Relaxed structures from a DFT study of EtI adsorbed on amorphous SiO2 with 4.1 Si-CH3 per nm²

They can include metastable forms and reference structures, such as a clean host or a free molecule. Learned potentials proposed many of the starting structures, and made any amorphous part.

A slab (C8H29IO54Si29), relaxed in r2SCAN+rVV10 with the first 34 atoms held:
121
Lattice="12.0481 0 0 -0.1842 12.0409 0 0 0 32" pbc="T T F"
H 6.495 8.504 5
H 1.397 2.37 5.221
H 5.891 4.253 5.189
H 11.44 11.547 5.236
O 0.269 11.591 5.618
O 0.771 2.226 5.933
O 8.161 3.645 6.092
H 10.633 4.226 6.212
Si 6.606 3.958 6.436
Si 6.571 8.685 6.449
Si 0.771 0.764 6.654
O 7.192 10.182 6.744
H 2.94 4.14 6.884
Si 9.444 3.98 7.027
O 5.941 2.668 7.147
O 7.549 7.546 7.092
O 5.076 8.57 7.086
O 2.237 0.405 7.21
O 6.488 5.182 7.481
O 9.145 0.083 7.704
O 11.695 0.874 7.784
O 9.067 5.368 7.81
O 3.884 10.753 7.875
O 9.703 2.679 7.951
Si 7.654 6.183 7.968
Si 7.948 10.878 8
Si 3.326 0.06 8.346
Si 10.2 1.178 8.301
Si 4.285 9.267 8.312
O 8.806 9.659 8.647
O 2.967 8.441 8.835
O 6.863 11.426 9.101
O 5.329 9.28 9.562
O 2.308 11.819 9.685
Si 2.995 4.307 8.334
O 2.977 5.899 8.49
O 4.468 1.166 8.661
Si 5.356 2.52 8.667
O 4.365 3.747 8.984
O 1.776 3.618 9.157
O 7.329 6.456 9.526
Si 2.844 7.034 9.603
O 6.509 2.625 9.819
O 10.336 1.086 9.901
Si 9.223 9.484 10.204
O 1.423 6.821 10.361
O 10.704 10.042 10.438
O 11.707 3.276 10.576
O 4.146 7.034 10.586
Si 1.278 3.343 10.675
O 9.042 7.973 10.714
Si 7.108 11.459 10.711
O 9.019 3.143 10.819
Si 10.442 2.335 10.93
Si 4.984 8.399 10.917
Si 7.572 2.41 11.028
Si 7.703 7.087 10.964
Si 2.023 0.321 11.126
O 7.929 0.844 11.059
O 8.205 10.357 11.093
O 1.969 1.955 11.208
O 0.341 11.851 11.359
O 6.426 7.965 11.513
O 1.665 4.591 11.667
Si 11.461 10.601 11.749
O 5.889 11.237 11.75
Si 1.196 6.154 11.834
O 3.979 9.261 11.849
O 8.057 5.99 12.071
O 0.341 9.355 12.193
O 2.801 11.681 12.247
O 10.748 1.77 12.401
O 7.061 2.723 12.543
O 11.761 6.182 12.501
O 1.98 7.22 12.804
Si 3.39 10.319 12.928
O 10.419 11.188 12.863
H 10.425 4.336 13.153
H 8.931 3.484 13.255
Si 1.178 8.557 13.329
Si 6.003 11.204 13.41
Si 10.33 0.649 13.496
H 3.85 1.951 13.612
Si 8.587 5.863 13.62
C 9.502 4.262 13.73
H 7.093 9.078 13.718
H 8.316 10.338 13.709
O 8.77 0.959 13.836
O 6.218 0.686 13.942
Si 7.371 1.815 13.901
H 2.12 2.238 13.891
O 2.272 9.606 13.863
O 4.567 10.683 13.946
Si 11.32 6.672 14.036
O 9.734 7.004 13.958
C 7.314 10.094 14.05
C 3.104 2.22 14.354
O 0.083 8.055 14.401
H 6.355 5.402 14.523
H 6.747 7.116 14.624
H 9.757 3.959 14.743
H 0.362 0.619 14.783
I 3.508 4.311 14.787
C 7.153 6.11 14.75
C 11.36 0.817 15.01
H -0.049 4.462 14.973
H 7.294 10.108 15.143
H 2.962 0.326 15.32
H 11.285 1.82 15.436
C 11.824 5.468 15.351
C 7.197 2.736 15.48
H 6.202 3.183 15.537
C 3.173 1.366 15.592
H 7.929 3.513 15.668
H 11.049 0.099 15.771
H 0.705 5.815 15.802
H 7.431 5.993 15.8
H 4.167 1.39 16.036
H 11.071 5.412 16.14
H 2.446 1.681 16.341
H 7.271 1.995 16.28

A slab (C8H29IO54Si29), relaxed in r2SCAN+rVV10 with the first 34 atoms held:
121
Lattice="12.0481 0 0 -0.1842 12.0409 0 0 0 32" pbc="T T F"
H 6.495 8.504 5
H 1.397 2.37 5.221
H 5.891 4.253 5.189
H 11.44 11.547 5.236
O 0.269 11.591 5.618
O 0.771 2.226 5.933
O 8.161 3.645 6.092
H 10.633 4.226 6.212
Si 6.606 3.958 6.436
Si 6.571 8.685 6.449
Si 0.771 0.764 6.654
O 7.192 10.182 6.744
H 2.94 4.14 6.884
Si 9.444 3.98 7.027
O 5.941 2.668 7.147
O 7.549 7.546 7.092
O 5.076 8.57 7.086
O 2.237 0.405 7.21
O 6.488 5.182 7.481
O 9.145 0.083 7.704
O 11.695 0.874 7.784
O 9.067 5.368 7.81
O 3.884 10.753 7.875
O 9.703 2.679 7.951
Si 7.654 6.183 7.968
Si 7.948 10.878 8
Si 3.326 0.06 8.346
Si 10.2 1.178 8.301
Si 4.285 9.267 8.312
O 8.806 9.659 8.647
O 2.967 8.441 8.835
O 6.863 11.426 9.101
O 5.329 9.28 9.562
O 2.308 11.819 9.685
Si 2.998 4.308 8.332
O 2.997 5.901 8.482
O 4.469 1.164 8.659
Si 5.357 2.518 8.668
O 4.362 3.741 8.989
O 1.771 3.634 9.156
O 7.33 6.452 9.529
Si 2.849 7.033 9.595
O 6.504 2.625 9.827
O 10.327 1.079 9.9
Si 9.22 9.482 10.205
O 1.415 6.821 10.327
O 10.701 10.039 10.438
O 11.695 3.267 10.558
O 4.14 7.034 10.591
Si 1.261 3.343 10.667
O 9.038 7.971 10.718
Si 7.104 11.456 10.712
O 9.014 3.141 10.819
Si 10.433 2.328 10.929
Si 4.979 8.402 10.919
Si 7.57 2.406 11.034
Si 7.7 7.085 10.968
Si 2.018 0.324 11.124
O 7.924 0.841 11.061
O 8.201 10.355 11.094
O 1.966 1.962 11.2
O 0.331 11.864 11.34
O 6.42 7.96 11.514
O 1.623 4.598 11.666
Si 11.463 10.607 11.741
O 5.884 11.232 11.748
Si 1.153 6.166 11.794
O 3.972 9.263 11.848
O 8.049 5.991 12.083
O 0.36 9.368 12.173
O 2.783 11.676 12.249
O 10.746 1.771 12.4
H 4.06 3.678 12.44
O 11.704 6.227 12.421
O 7.069 2.719 12.551
O 1.948 7.198 12.79
Si 3.38 10.317 12.932
O 10.428 11.188 12.862
H 10.402 4.332 13.148
H 8.933 3.451 13.288
Si 1.168 8.554 13.317
Si 5.995 11.201 13.411
Si 10.339 0.649 13.501
C 4.005 3.806 13.525
Si 8.572 5.844 13.633
C 9.492 4.248 13.742
H 3.578 4.789 13.729
H 7.086 9.073 13.71
H 8.307 10.335 13.712
O 8.774 0.947 13.833
H 2.14 2.717 13.779
O 6.218 0.682 13.938
H 3.601 1.711 13.947
Si 7.376 1.803 13.909
H 5.023 3.783 13.906
O 2.274 9.582 13.862
O 4.557 10.687 13.944
Si 11.322 6.662 13.991
O 9.73 6.966 13.995
C 7.304 10.087 14.049
C 3.174 2.696 14.114
O 0.054 8.058 14.371
H 6.328 5.417 14.564
H 6.748 7.124 14.63
H 0.383 0.688 14.772
H 9.771 3.969 14.756
H -0.033 4.401 14.809
C 7.141 6.114 14.767
C 11.373 0.828 15.007
H 7.28 10.096 15.141
C -0.069 5.418 15.195
H 11.26 1.815 15.459
C 7.217 2.711 15.498
H 0.95 5.708 15.461
H 7.843 3.587 15.623
H 6.178 2.998 15.668
H 11.105 0.081 15.756
H 7.428 6.011 15.815
H 11.401 5.407 16.122
H 7.474 1.995 16.284
I 3.034 2.853 16.278

A slab (C8H29IO54Si29), relaxed in r2SCAN+rVV10 with the first 34 atoms held:
121
Lattice="12.0481 0 0 -0.1842 12.0409 0 0 0 32" pbc="T T F"
H 6.495 8.504 5
H 1.397 2.37 5.221
H 5.891 4.253 5.189
H 11.44 11.547 5.236
O 0.269 11.591 5.618
O 0.771 2.226 5.933
O 8.161 3.645 6.092
H 10.633 4.226 6.212
Si 6.606 3.958 6.436
Si 6.571 8.685 6.449
Si 0.771 0.764 6.654
O 7.192 10.182 6.744
H 2.94 4.14 6.884
Si 9.444 3.98 7.027
O 5.941 2.668 7.147
O 7.549 7.546 7.092
O 5.076 8.57 7.086
O 2.237 0.405 7.21
O 6.488 5.182 7.481
O 9.145 0.083 7.704
O 11.695 0.874 7.784
O 9.067 5.368 7.81
O 3.884 10.753 7.875
O 9.703 2.679 7.951
Si 7.654 6.183 7.968
Si 7.948 10.878 8
Si 3.326 0.06 8.346
Si 10.2 1.178 8.301
Si 4.285 9.267 8.312
O 8.806 9.659 8.647
O 2.967 8.441 8.835
O 6.863 11.426 9.101
O 5.329 9.28 9.562
O 2.308 11.819 9.685
Si 2.999 4.309 8.333
O 2.997 5.901 8.487
O 4.469 1.165 8.659
Si 5.358 2.516 8.669
O 4.364 3.742 8.988
O 1.773 3.635 9.156
O 7.325 6.448 9.53
Si 2.844 7.035 9.598
O 6.499 2.62 9.837
O 10.33 1.077 9.899
Si 9.219 9.473 10.204
O 1.413 6.822 10.333
O 10.703 10.024 10.434
O 11.69 3.272 10.547
O 4.136 7.041 10.594
Si 1.255 3.346 10.664
O 9.031 7.962 10.718
Si 7.109 11.451 10.712
O 9.014 3.139 10.814
Si 10.434 2.327 10.926
Si 4.973 8.41 10.92
Si 7.576 2.396 11.036
Si 7.687 7.084 10.971
Si 2.019 0.328 11.124
O 7.938 0.833 11.053
O 8.204 10.348 11.094
O 1.959 1.966 11.2
O 0.332 11.862 11.327
O 6.413 7.968 11.514
H 4.516 4.133 11.726
O 1.611 4.599 11.666
Si 11.476 10.598 11.729
Si 1.152 6.169 11.803
O 3.968 9.275 11.844
O 5.893 11.235 11.753
O 8.009 5.995 12.1
O 0.387 9.366 12.149
O 2.786 11.69 12.252
O 10.755 1.769 12.394
O 11.709 6.232 12.442
O 7.092 2.692 12.562
C 4.492 4.463 12.771
H 3.928 5.393 12.815
O 1.956 7.201 12.793
Si 3.384 10.332 12.933
O 10.45 11.176 12.859
H 10.404 4.365 13.118
H 5.518 4.664 13.069
H 2.872 3.104 13.271
H 8.923 3.498 13.262
Si 1.181 8.563 13.311
Si 6.01 11.189 13.416
Si 10.372 0.639 13.494
C 3.863 3.382 13.61
Si 8.571 5.874 13.641
H 4.476 2.489 13.712
C 9.501 4.28 13.723
H 7.093 9.051 13.702
H 8.316 10.312 13.713
O 8.809 0.924 13.841
Si 7.417 1.782 13.92
O 9.714 7.027 13.946
O 2.278 9.594 13.863
O 4.566 10.689 13.945
O 6.256 0.664 13.96
Si 11.3 6.702 13.994
C 7.312 10.062 14.046
O 0.054 8.088 14.36
H 0.43 0.717 14.735
H 9.789 3.977 14.726
H 6.704 7.092 14.653
H 6.443 5.364 14.836
H -0.034 4.479 14.883
C 7.205 6.142 14.852
C 11.421 0.828 14.988
H 7.286 10.065 15.138
C 11.867 5.486 15.268
H 11.287 1.809 15.448
C 7.268 2.7 15.5
H 6.259 3.105 15.61
H 11.18 0.068 15.734
H 7.978 3.502 15.666
I 3.511 4.039 15.657
H 0.777 5.828 15.662
H 7.61 6.191 15.866
H 11.168 5.432 16.106
H 7.397 1.959 16.294
